Relaxed structures from a DFT study of Sb on Si's site at the antiphase boundary on (110) in SiC (F-43m)

They can include metastable forms and reference structures, such as a clean host or a free molecule. Learned potentials proposed many of the starting structures, and made any amorphous part.

A guest at one site (C176SbSi175, charge +1), relaxed in r2SCAN:
352
Lattice="6.1609 -8.7129 0 6.1609 8.7129 0 0 0 34.0665" pbc="T T T"
Si 4.564 -6.333 0.671
Sb 7.701 -6.331 0.67
C 6.022 -5.139 0.679
Si 1.54 -1.974 0.671
Si 4.62 -1.968 0.671
Si 7.701 -1.97 0.672
Si 10.782 -1.968 0.671
C 3.078 -0.876 0.678
C 6.161 -0.882 0.678
C 9.241 -0.882 0.678
Si 4.678 2.38 0.671
Si 7.701 2.383 0.671
C 6.18 3.483 0.678
C 9.222 3.483 0.678
C 3.219 3.574 0.679
C 6.163 7.837 0.678
Si 3.073 -4.144 2.232
C 7.701 -3.06 2.209
C 4.604 -3.039 2.219
Si 6.166 0.204 2.23
Si 9.236 0.204 2.229
C 4.62 1.297 2.209
C 7.701 1.297 2.208
C 10.782 1.297 2.209
Si 6.168 4.569 2.232
C 4.637 5.673 2.219
C 7.701 5.66 2.211
Si 6.129 -8.545 2.258
Si 6.135 -4.107 2.261
Si 9.267 -4.107 2.261
Si 3.112 0.168 2.258
C 1.54 1.2 2.352
Si 7.701 2.385 3.748
Si 4.616 -6.328 3.752
Si 7.701 -6.323 3.811
C 6.16 -5.24 3.781
Si 1.54 -1.978 3.759
Si 4.621 -1.971 3.766
Si 7.701 -1.968 3.755
Si 10.781 -1.971 3.766
C 3.086 -0.896 3.804
C 6.161 -0.884 3.782
C 9.242 -0.884 3.782
Si 4.625 2.385 3.752
C 3.081 3.473 3.781
C 6.161 3.474 3.779
C 9.241 3.474 3.779
C 6.155 7.817 3.804
Si 3.08 -4.147 5.342
Si 6.162 -4.144 5.35
Si 9.241 -4.144 5.35
C 4.623 -3.068 5.266
C 7.701 -3.063 5.261
Si 6.162 0.214 5.341
Si 9.24 0.213 5.341
C 1.54 1.29 5.293
C 4.62 1.295 5.26
C 7.701 1.295 5.258
C 10.782 1.295 5.26
Si 6.161 4.565 5.342
C 4.618 5.645 5.266
C 7.701 5.646 5.264
Si 6.158 -8.502 5.355
Si 3.084 0.211 5.355
Si 4.62 -6.339 6.793
Si 7.701 -6.337 6.815
Si 1.54 -1.984 6.794
Si 4.622 -1.983 6.795
Si 7.701 -1.981 6.792
Si 10.78 -1.983 6.795
Si 4.621 2.374 6.793
Si 7.701 2.374 6.791
C 6.161 -5.245 6.92
C 3.082 -0.89 6.921
C 6.161 -0.887 6.915
C 9.241 -0.887 6.915
C 3.08 3.468 6.92
C 6.161 3.467 6.916
C 9.241 3.467 6.916
C 6.16 7.823 6.921
C 6.161 -4.556 8.405
C 3.081 -0.202 8.405
C 6.161 -0.2 8.401
C 9.241 -0.2 8.401
C 3.08 4.157 8.405
C 6.161 4.156 8.401
C 9.242 4.156 8.401
C 6.161 8.511 8.405
Si 4.621 -3.465 8.54
Si 7.701 -3.463 8.539
Si 1.54 0.889 8.548
Si 4.62 0.891 8.538
Si 7.701 0.892 8.536
Si 10.782 0.891 8.538
Si 4.621 5.248 8.54
Si 7.701 5.247 8.538
Si 6.161 -5.657 9.989
Si 3.081 -1.302 9.988
Si 6.161 -1.301 9.986
Si 9.241 -1.301 9.986
Si 3.08 3.055 9.989
Si 6.161 3.055 9.986
Si 9.241 3.055 9.986
Si 6.161 7.411 9.988
C 4.621 -2.382 10.057
C 7.701 -2.382 10.056
C 1.54 1.974 10.062
C 4.621 1.974 10.056
C 7.701 1.974 10.055
C 10.782 1.974 10.056
C 4.621 6.331 10.057
C 7.701 6.33 10.056
C 6.161 -4.56 11.533
C 3.08 -0.204 11.533
C 6.161 -0.204 11.532
C 9.241 -0.204 11.532
C 3.08 4.153 11.533
C 6.161 4.152 11.532
C 9.241 4.152 11.532
C 6.161 8.509 11.533
Si 4.621 -3.474 11.573
Si 7.701 -3.474 11.572
Si 1.54 0.882 11.576
Si 4.621 0.882 11.572
Si 7.701 0.882 11.571
Si 10.782 0.882 11.572
Si 4.621 5.239 11.573
Si 7.701 5.238 11.572
Si 6.161 -5.654 13.088
C 4.621 -2.385 13.1
C 7.701 -2.385 13.1
Si 3.081 -1.298 13.087
Si 6.161 -1.298 13.086
Si 9.241 -1.298 13.087
C 1.54 1.972 13.102
C 4.621 1.972 13.1
C 7.701 1.972 13.1
C 10.782 1.972 13.1
Si 3.08 3.059 13.088
Si 6.161 3.059 13.087
Si 9.241 3.059 13.086
C 4.621 6.328 13.1
C 7.701 6.328 13.1
Si 6.161 7.415 13.087
C 6.161 -4.562 14.627
Si 4.621 -3.474 14.635
Si 7.701 -3.473 14.635
C 3.08 -0.206 14.627
C 6.161 -0.206 14.626
C 9.241 -0.206 14.626
Si 1.54 0.883 14.636
Si 4.621 0.883 14.635
Si 7.701 0.883 14.635
Si 10.782 0.883 14.635
C 3.08 4.151 14.627
C 6.161 4.15 14.626
C 9.241 4.15 14.626
Si 4.621 5.239 14.635
Si 7.701 5.239 14.635
C 6.161 8.507 14.627
Si 6.161 -5.653 16.17
C 4.621 -2.385 16.169
C 7.701 -2.384 16.169
Si 3.081 -1.297 16.17
Si 6.161 -1.297 16.17
Si 9.241 -1.297 16.17
C 1.54 1.972 16.169
C 4.621 1.972 16.169
C 7.701 1.972 16.169
C 10.782 1.972 16.169
Si 3.08 3.06 16.17
Si 6.161 3.06 16.17
Si 9.241 3.06 16.17
C 4.621 6.328 16.169
C 7.701 6.328 16.169
Si 6.161 7.416 16.17
C 6.161 -4.562 17.712
Si 4.621 -3.474 17.705
Si 7.701 -3.473 17.705
C 3.08 -0.206 17.712
C 6.161 -0.206 17.712
C 9.241 -0.206 17.712
Si 1.54 0.883 17.705
Si 4.621 0.883 17.705
Si 7.701 0.883 17.705
Si 10.782 0.883 17.705
C 3.08 4.151 17.712
C 6.161 4.151 17.712
C 9.241 4.15 17.712
Si 4.621 5.239 17.705
Si 7.701 5.239 17.705
C 6.161 8.507 17.712
C 4.621 -2.385 19.238
C 7.701 -2.385 19.238
C 1.54 1.972 19.237
C 4.621 1.972 19.238
C 7.701 1.972 19.238
C 10.782 1.972 19.238
C 4.621 6.328 19.238
C 7.701 6.328 19.238
Si 6.161 -5.654 19.253
Si 3.08 -1.298 19.253
Si 6.161 -1.298 19.253
Si 9.241 -1.298 19.253
Si 3.08 3.059 19.253
Si 6.161 3.059 19.253
Si 9.241 3.059 19.253
Si 6.161 7.415 19.253
C 6.161 -4.56 20.805
Si 4.621 -3.474 20.767
Si 7.701 -3.474 20.767
C 3.08 -0.204 20.805
C 6.161 -0.204 20.806
C 9.241 -0.204 20.806
Si 1.54 0.882 20.766
Si 4.621 0.882 20.767
Si 7.701 0.882 20.768
Si 10.782 0.882 20.767
C 3.08 4.153 20.805
C 6.161 4.152 20.806
C 9.241 4.152 20.806
Si 4.621 5.239 20.767
Si 7.701 5.238 20.767
C 6.161 8.509 20.805
C 4.621 -2.382 22.281
C 7.701 -2.382 22.282
C 1.54 1.974 22.279
C 4.621 1.974 22.282
C 7.701 1.974 22.282
C 10.782 1.974 22.282
C 4.621 6.331 22.281
C 7.701 6.33 22.282
Si 6.161 -5.658 22.352
Si 3.08 -1.301 22.352
Si 6.161 -1.301 22.353
Si 9.241 -1.301 22.353
Si 3.08 3.055 22.352
Si 6.161 3.055 22.353
Si 9.241 3.055 22.353
Si 6.161 7.411 22.352
Si 4.621 -3.465 23.8
Si 7.701 -3.464 23.801
Si 1.54 0.891 23.798
Si 4.62 0.892 23.801
Si 7.701 0.892 23.802
Si 10.782 0.892 23.801
Si 4.621 5.248 23.8
Si 7.701 5.248 23.801
C 6.161 -4.557 23.934
C 3.08 -0.201 23.934
C 6.161 -0.201 23.935
C 9.241 -0.201 23.936
C 3.08 4.156 23.934
C 6.161 4.156 23.935
C 9.241 4.156 23.935
C 6.161 8.512 23.934
C 6.161 -5.244 25.419
C 3.081 -0.889 25.418
C 6.161 -0.888 25.421
C 9.241 -0.888 25.421
C 3.08 3.469 25.419
C 6.161 3.468 25.421
C 9.241 3.468 25.421
C 6.161 7.824 25.418
Si 4.621 -6.339 25.546
Si 7.701 -6.338 25.538
Si 1.54 -1.983 25.545
Si 4.621 -1.982 25.544
Si 7.701 -1.982 25.546
Si 10.781 -1.982 25.544
Si 4.621 2.374 25.546
Si 7.701 2.374 25.547
Si 6.16 -8.502 26.989
Si 3.08 -4.145 26.994
Si 6.161 -4.144 26.991
Si 9.242 -4.144 26.991
Si 3.081 0.21 26.989
Si 6.161 0.212 26.995
Si 9.241 0.212 26.995
Si 6.161 4.567 26.994
C 4.621 -3.064 27.072
C 7.701 -3.063 27.075
C 1.54 1.29 27.063
C 4.62 1.292 27.074
C 7.701 1.293 27.076
C 10.782 1.292 27.074
C 4.621 5.649 27.072
C 7.701 5.648 27.073
C 6.162 -5.242 28.548
C 3.081 -0.887 28.546
C 3.08 3.47 28.548
C 6.16 7.826 28.546
Si 4.62 -6.328 28.58
Si 7.701 -6.328 28.561
Si 1.54 -1.974 28.579
Si 4.622 -1.973 28.578
Si 7.701 -1.97 28.581
Si 10.78 -1.973 28.578
C 6.161 -0.884 28.553
C 9.241 -0.884 28.553
Si 4.621 2.385 28.58
Si 7.701 2.385 28.582
C 6.161 3.471 28.552
C 9.241 3.471 28.552
Si 6.158 -8.506 30.085
Si 3.081 -4.151 30.097
Si 6.162 -4.148 30.09
Si 9.241 -4.148 30.09
C 4.623 -3.066 30.116
C 7.701 -3.061 30.121
Si 3.083 0.207 30.085
Si 6.162 0.209 30.098
Si 9.24 0.209 30.098
C 1.54 1.293 30.09
C 4.621 1.297 30.121
C 7.701 1.297 30.123
C 10.782 1.297 30.121
Si 6.161 4.562 30.097
C 4.618 5.647 30.116
C 7.701 5.648 30.118
Si 4.616 -6.329 31.65
Si 7.701 -6.325 31.591
Si 1.54 -1.979 31.644
Si 4.622 -1.973 31.636
Si 7.701 -1.969 31.647
Si 10.781 -1.973 31.636
C 3.086 -0.895 31.628
C 6.161 -0.882 31.649
C 9.241 -0.882 31.649
Si 4.625 2.383 31.65
C 6.155 7.818 31.628
C 6.161 -5.239 31.651
Si 7.701 2.383 31.654
C 3.08 3.474 31.651
C 6.161 3.475 31.652
C 9.241 3.475 31.652
C 1.54 1.197 33.054
Si 6.129 -8.547 33.165
Si 3.073 -4.146 33.191
Si 6.134 -4.109 33.162
Si 9.268 -4.109 33.162
C 7.701 -3.06 33.198
C 4.604 -3.04 33.187
Si 3.112 0.166 33.165
Si 6.166 0.203 33.193
Si 9.236 0.203 33.193
C 4.62 1.297 33.198
C 7.701 1.297 33.198
C 10.782 1.297 33.198
Si 6.168 4.567 33.191
C 4.637 5.673 33.187
C 7.701 5.66 33.195

A guest at one site (C176SbSi175, charge +1), relaxed in r2SCAN:
352
Lattice="6.1609 -8.7129 0 6.1609 8.7129 0 0 0 34.0665" pbc="T T T"
Si 4.621 -6.328 0.669
Si 7.701 -6.328 0.669
C 6.161 -5.239 0.677
Si 1.541 -1.972 0.67
Si 4.621 -1.971 0.669
Si 7.701 -1.971 0.669
Si 10.782 -1.972 0.67
C 3.081 -0.883 0.677
C 6.161 -0.883 0.677
C 9.242 -0.883 0.677
Si 4.621 2.385 0.67
Si 7.701 2.385 0.67
C 3.081 3.474 0.677
C 6.161 3.474 0.678
C 9.242 3.474 0.677
C 6.161 7.83 0.677
Si 6.161 -8.504 2.218
Si 3.081 -4.147 2.218
Si 6.161 -4.147 2.217
Si 9.242 -4.147 2.218
C 4.621 -3.06 2.203
C 7.701 -3.06 2.203
Si 3.081 0.209 2.218
Si 6.161 0.209 2.218
Si 9.242 0.209 2.218
C 1.54 1.296 2.203
C 4.621 1.296 2.204
C 7.701 1.296 2.204
C 10.782 1.296 2.203
Si 6.161 4.566 2.218
C 4.621 5.653 2.204
C 7.701 5.653 2.204
Si 4.621 -6.327 3.732
Si 7.701 -6.327 3.732
Si 1.541 -1.971 3.733
Si 4.621 -1.97 3.732
Si 7.701 -1.97 3.732
Si 10.782 -1.971 3.733
Si 4.621 2.386 3.733
Si 7.701 2.386 3.733
C 6.161 -5.241 3.769
C 3.081 -0.885 3.771
C 6.161 -0.884 3.771
C 9.242 -0.885 3.771
C 3.081 3.472 3.771
C 6.161 3.472 3.772
C 9.242 3.472 3.771
C 6.161 7.828 3.771
C 4.621 -3.063 5.246
C 7.701 -3.063 5.246
C 1.541 1.293 5.247
C 4.621 1.294 5.248
C 7.701 1.294 5.248
C 10.782 1.293 5.247
C 4.621 5.65 5.248
C 7.701 5.65 5.248
Si 6.161 -8.501 5.318
Si 3.081 -4.144 5.318
Si 6.161 -4.144 5.315
Si 9.242 -4.144 5.318
Si 3.081 0.213 5.317
Si 6.161 0.213 5.318
Si 9.242 0.212 5.317
Si 6.161 4.569 5.319
Si 4.621 -6.337 6.764
Si 7.701 -6.337 6.764
Si 1.541 -1.981 6.767
Si 4.621 -1.98 6.764
Si 7.702 -1.98 6.764
Si 10.782 -1.981 6.767
Si 4.621 2.376 6.767
Si 7.701 2.376 6.767
C 6.161 -5.244 6.895
C 3.081 -0.888 6.9
C 6.161 -0.888 6.901
C 9.242 -0.888 6.9
C 3.08 3.468 6.901
C 6.161 3.468 6.902
C 9.242 3.468 6.901
C 6.161 7.824 6.901
C 6.161 -4.557 8.376
C 3.08 -0.2 8.385
C 6.161 -0.2 8.386
C 9.242 -0.2 8.385
C 3.081 4.156 8.387
C 6.161 4.156 8.388
C 9.242 4.156 8.387
C 6.161 8.511 8.387
Si 4.62 -3.462 8.507
Si 7.702 -3.462 8.507
Si 1.54 0.893 8.509
Si 4.621 0.894 8.512
Si 7.702 0.894 8.512
Si 10.782 0.893 8.509
Si 4.621 5.25 8.512
Si 7.701 5.25 8.512
Si 6.161 -5.657 9.94
C 4.62 -2.379 10.035
C 7.702 -2.379 10.035
Si 3.079 -1.299 9.957
Si 6.161 -1.299 9.958
Si 9.243 -1.299 9.957
C 1.54 1.976 10.038
C 4.621 1.976 10.042
C 7.701 1.976 10.041
C 10.783 1.976 10.038
Si 3.081 3.056 9.959
Si 6.161 3.056 9.962
Si 9.241 3.056 9.959
C 4.621 6.33 10.043
C 7.702 6.33 10.043
Si 6.161 7.41 9.96
C 6.161 -4.558 11.489
Si 4.618 -3.473 11.536
Si 7.704 -3.473 11.536
C 3.078 -0.2 11.514
C 6.161 -0.201 11.517
C 9.244 -0.2 11.514
Si 1.54 0.882 11.541
Si 4.621 0.885 11.548
Si 7.701 0.885 11.548
Si 10.782 0.882 11.541
C 3.081 4.151 11.52
C 6.161 4.15 11.522
C 9.242 4.151 11.52
Si 4.622 5.238 11.549
Si 7.7 5.238 11.549
C 6.161 8.508 11.519
Si 6.161 -5.658 13.007
C 4.615 -2.373 13.068
C 7.707 -2.373 13.068
Si 3.08 -1.297 13.052
Si 6.161 -1.29 13.06
Si 9.243 -1.297 13.052
C 1.54 1.971 13.091
C 4.621 1.97 13.092
C 7.701 1.97 13.092
C 10.782 1.971 13.091
Si 3.085 3.059 13.066
Si 6.161 3.06 13.07
Si 9.237 3.059 13.066
C 4.621 6.327 13.089
C 7.702 6.327 13.089
Si 6.161 7.412 13.063
C 6.161 -4.466 14.477
Si 4.589 -3.432 14.596
Si 7.733 -3.433 14.596
C 3.097 -0.227 14.61
C 6.161 -0.214 14.618
C 9.226 -0.227 14.61
Si 1.567 0.842 14.592
Si 10.756 0.842 14.592
Si 4.628 0.88 14.621
Si 7.694 0.88 14.621
C 3.08 4.149 14.621
C 6.161 4.149 14.622
C 9.242 4.149 14.621
Si 4.626 5.244 14.624
Si 7.696 5.244 14.624
C 6.161 8.506 14.621
Sb 6.161 -5.65 16.168
C 4.624 -2.392 16.168
C 7.698 -2.392 16.168
Si 3.081 -1.301 16.168
Si 6.161 -1.294 16.168
Si 9.241 -1.301 16.168
C 1.679 1.87 16.168
C 10.643 1.87 16.168
C 4.641 1.962 16.168
C 7.682 1.962 16.168
Si 3.137 3.064 16.168
Si 6.161 3.061 16.168
Si 9.185 3.064 16.168
C 4.621 6.327 16.168
C 7.701 6.327 16.168
Si 6.161 7.414 16.168
Si 4.589 -3.433 17.74
Si 7.733 -3.433 17.74
C 3.097 -0.227 17.726
C 6.161 -0.214 17.718
C 9.226 -0.227 17.726
Si 1.567 0.842 17.744
Si 10.756 0.842 17.744
Si 4.628 0.88 17.715
Si 7.694 0.88 17.715
C 3.081 4.149 17.715
C 6.161 4.149 17.714
C 9.242 4.149 17.715
Si 4.626 5.244 17.712
Si 7.696 5.244 17.712
C 6.161 8.506 17.715
C 6.161 -4.466 17.859
C 1.54 1.971 19.245
C 4.621 1.97 19.244
C 7.701 1.97 19.244
C 10.782 1.971 19.245
C 4.621 6.327 19.247
C 7.702 6.327 19.247
Si 6.161 -5.658 19.329
C 4.615 -2.373 19.268
C 7.707 -2.373 19.268
Si 3.08 -1.297 19.284
Si 6.161 -1.29 19.276
Si 9.243 -1.297 19.284
Si 3.085 3.059 19.27
Si 6.161 3.06 19.266
Si 9.237 3.059 19.27
Si 6.161 7.412 19.273
C 6.161 -4.558 20.847
Si 4.618 -3.473 20.8
Si 7.704 -3.473 20.8
C 3.079 -0.2 20.822
C 6.161 -0.201 20.819
C 9.244 -0.2 20.822
Si 1.54 0.882 20.795
Si 4.621 0.885 20.788
Si 7.701 0.885 20.788
Si 10.783 0.882 20.795
C 3.081 4.151 20.816
C 6.161 4.15 20.814
C 9.242 4.151 20.816
Si 4.622 5.238 20.787
Si 7.7 5.238 20.787
C 6.161 8.508 20.817
C 4.62 -2.379 22.301
C 7.702 -2.379 22.301
C 1.54 1.976 22.298
C 4.621 1.976 22.294
C 7.702 1.976 22.294
C 10.783 1.976 22.298
C 4.621 6.33 22.293
C 7.702 6.33 22.293
Si 6.161 -5.657 22.396
Si 3.079 -1.299 22.379
Si 6.161 -1.299 22.378
Si 9.243 -1.299 22.379
Si 3.081 3.056 22.377
Si 6.161 3.056 22.374
Si 9.241 3.056 22.377
Si 6.161 7.41 22.376
Si 4.62 -3.462 23.829
Si 7.702 -3.462 23.829
Si 1.54 0.893 23.827
Si 4.621 0.894 23.824
Si 7.702 0.894 23.824
Si 10.782 0.893 23.827
Si 4.621 5.25 23.824
Si 7.701 5.25 23.824
C 6.161 -0.2 23.95
C 3.081 4.156 23.949
C 6.161 4.156 23.948
C 9.242 4.156 23.949
C 6.161 8.511 23.949
C 6.161 -4.557 23.96
C 3.08 -0.2 23.951
C 9.242 -0.2 23.951
C 6.161 -5.244 25.441
C 3.081 -0.888 25.436
C 6.161 -0.888 25.435
C 9.242 -0.888 25.436
C 3.08 3.468 25.435
C 6.161 3.468 25.434
C 9.242 3.468 25.435
C 6.161 7.824 25.435
Si 4.621 -6.337 25.572
Si 7.701 -6.337 25.572
Si 1.541 -1.981 25.569
Si 4.621 -1.98 25.572
Si 7.702 -1.98 25.572
Si 10.782 -1.981 25.569
Si 4.621 2.376 25.569
Si 7.701 2.376 25.569
Si 6.161 -8.501 27.018
Si 3.081 -4.144 27.018
Si 6.161 -4.144 27.021
Si 9.242 -4.144 27.018
Si 3.081 0.212 27.019
Si 6.161 0.213 27.018
Si 9.242 0.212 27.019
Si 6.161 4.569 27.017
C 4.621 -3.063 27.09
C 7.701 -3.063 27.09
C 1.541 1.293 27.089
C 4.621 1.294 27.088
C 7.701 1.294 27.088
C 10.782 1.293 27.089
C 4.621 5.65 27.088
C 7.701 5.65 27.088
Si 4.621 -6.327 28.604
Si 7.701 -6.327 28.604
C 6.161 -5.241 28.566
Si 1.541 -1.971 28.603
Si 4.621 -1.97 28.604
Si 7.701 -1.97 28.604
Si 10.782 -1.971 28.603
C 3.081 -0.885 28.565
C 6.161 -0.884 28.565
C 9.242 -0.885 28.565
Si 4.621 2.386 28.603
Si 7.701 2.386 28.603
C 3.081 3.472 28.565
C 6.161 3.472 28.564
C 9.242 3.472 28.565
C 6.161 7.828 28.564
Si 6.161 -8.504 30.118
Si 3.081 -4.147 30.118
Si 6.161 -4.147 30.119
Si 9.242 -4.147 30.118
C 4.621 -3.06 30.133
C 7.701 -3.06 30.133
Si 3.081 0.209 30.118
Si 6.161 0.209 30.118
Si 9.242 0.209 30.118
C 1.54 1.296 30.133
C 4.621 1.296 30.132
C 7.701 1.296 30.132
C 10.782 1.296 30.133
Si 6.161 4.566 30.118
C 4.621 5.653 30.132
C 7.701 5.653 30.132
Si 4.621 -6.328 31.666
Si 7.701 -6.328 31.666
C 6.161 -5.239 31.659
Si 1.541 -1.972 31.666
Si 4.621 -1.971 31.667
Si 7.701 -1.971 31.667
Si 10.782 -1.972 31.666
C 3.081 -0.883 31.659
C 6.161 -0.883 31.658
C 9.242 -0.883 31.659
Si 4.621 2.385 31.666
Si 7.701 2.385 31.666
C 3.081 3.474 31.658
C 6.161 3.474 31.658
C 9.242 3.474 31.658
C 6.161 7.83 31.658
Si 6.161 -8.505 33.201
Si 3.081 -4.148 33.201
Si 6.161 -4.148 33.201
Si 9.242 -4.148 33.201
C 4.621 -3.06 33.201
C 7.701 -3.06 33.201
Si 3.081 0.208 33.201
Si 6.161 0.208 33.201
Si 9.242 0.208 33.201
C 1.54 1.296 33.201
C 4.621 1.296 33.201
C 7.701 1.296 33.201
C 10.782 1.296 33.201
Si 6.161 4.565 33.201
C 4.621 5.652 33.201
C 7.701 5.652 33.201
